Relaxed structures: Ir(001) on LiNbO3(11−20) (lithium niobate structure)

The metal film is strained to fit the substrate, and the learned potential PET-MAD placed it. DFT then relaxed the substrate's upper half and the film's two nearest planes, with the rest of the film rigid.

The substrate's slab alone (16 Li, 16 Nb and 48 O atoms), relaxed in r2SCAN+rVV10:
80
Lattice="-6.9799 5.4546 0 -8.0101 -5.4546 0 0 0 27.9179" pbc="T T F"
O -12.128 1.416 5.5
O -4.633 1.416 5.5
O -9.131 -0.36 5.589
O -1.636 -0.36 5.589
O -7.332 -2.372 5.725
O -6.816 3.083 5.725
Li -7.872 -4.988 6.167
Li -10.997 0.106 6.216
Li -3.502 0.106 6.216
Li -7.357 0.466 6.167
Nb -5.532 -2.584 6.416
Nb -5.017 2.871 6.416
O -11.084 -1.994 6.51
O -3.589 -1.994 6.51
Nb -9.098 -1.905 6.497
Nb -8.583 3.549 6.497
O -13.32 -0.501 7.259
O -5.825 -0.501 7.259
O -8.891 -3.874 7.388
O -8.376 1.581 7.388
O -5.934 -3.222 8.112
O -8.597 -1.205 8.132
O -5.419 2.232 8.112
O -8.082 4.25 8.132
O -10.86 0.577 8.302
O -3.365 0.577 8.302
Nb -12.874 0.254 8.887
Nb -5.379 0.254 8.887
Nb -9.072 0.672 8.903
Nb -1.577 0.672 8.903
Li -7.661 -2.682 9.07
Li -7.146 2.773 9.07
Li -4.112 -2.791 9.195
Li -3.597 2.664 9.195
O -7.602 -4.854 9.645
O -7.087 0.601 9.645
O -9.742 -3.182 9.889
O -9.227 2.273 9.889
O -12.328 -1.161 9.973
O -4.833 -1.161 9.973
O -9.523 -0.451 10.606
O -2.028 -0.451 10.606
O -12.094 1.546 10.588
O -4.599 1.546 10.588
O -7.318 -2.108 10.934
O -6.803 3.346 10.934
Li -11.361 -0.075 11.334
Li -3.866 -0.075 11.334
Li -14.862 0.057 11.469
Li -7.367 0.057 11.469
Nb -9.32 -2.042 11.612
Nb -8.805 3.413 11.612
Nb -5.61 -2.478 11.676
Nb -5.095 2.976 11.676
O -11.109 -2.153 12.232
O -3.614 -2.153 12.232
O -8.85 -3.921 12.389
O -13.142 -0.487 12.44
O -5.647 -0.487 12.44
O -8.335 1.534 12.389
O -8.651 -1.119 13.12
O -8.136 4.336 13.12
O -6.08 -3.216 13.31
O -5.565 2.238 13.31
O -10.807 0.769 14.044
Nb -8.829 0.846 14.03
O -3.313 0.769 14.044
Nb -1.334 0.846 14.03
Nb -12.757 0.163 14.135
Nb -5.262 0.163 14.135
Li -11.216 -2.595 14.345
Li -10.701 2.86 14.345
Li -7.61 -2.171 14.377
Li -7.094 3.284 14.377
O -7.598 -5.157 14.804
O -7.083 0.298 14.804
O -9.334 -3.063 14.941
O -8.819 2.392 14.941
O -12.337 -1.279 15.057
O -4.842 -1.279 15.057

The strained film alone (44 Ir atoms), relaxed in r2SCAN+rVV10:
44
Lattice="-6.9799 5.4546 0 -8.0101 -5.4546 0 0 0 27.9179" pbc="T T F"
Ir -7.795 -4.863 17.22
Ir -6.88 -2.384 17.22
Ir -9.512 -1.392 17.22
Ir -3.333 -0.896 17.22
Ir -12.144 -0.4 17.22
Ir -5.964 0.096 17.22
Ir -8.596 1.087 17.22
Ir -2.417 1.583 17.22
Ir -11.228 2.079 17.22
Ir -5.049 2.575 17.22
Ir -7.681 3.567 17.22
Ir -8.653 -3.128 19.029
Ir -11.285 -2.136 19.029
Ir -5.106 -1.64 19.029
Ir -7.738 -0.648 19.029
Ir -1.559 -0.153 19.029
Ir -10.369 0.343 19.029
Ir -4.19 0.839 19.029
Ir -13.001 1.335 19.029
Ir -6.822 1.831 19.029
Ir -9.454 2.823 19.029
Ir -5.907 4.31 19.029
Ir -7.795 -4.862 20.956
Ir -6.879 -2.383 20.956
Ir -9.511 -1.391 20.956
Ir -3.332 -0.895 20.956
Ir -12.143 -0.4 20.956
Ir -5.963 0.096 20.956
Ir -8.595 1.088 20.956
Ir -2.416 1.584 20.956
Ir -11.227 2.08 20.956
Ir -5.048 2.576 20.956
Ir -7.68 3.567 20.956
Ir -8.653 -3.127 22.873
Ir -11.284 -2.135 22.873
Ir -5.105 -1.639 22.873
Ir -7.737 -0.648 22.873
Ir -1.558 -0.152 22.873
Ir -10.369 0.344 22.873
Ir -4.19 0.84 22.873
Ir -13.001 1.336 22.873
Ir -6.822 1.832 22.873
Ir -9.453 2.823 22.873
Ir -5.906 4.311 22.873
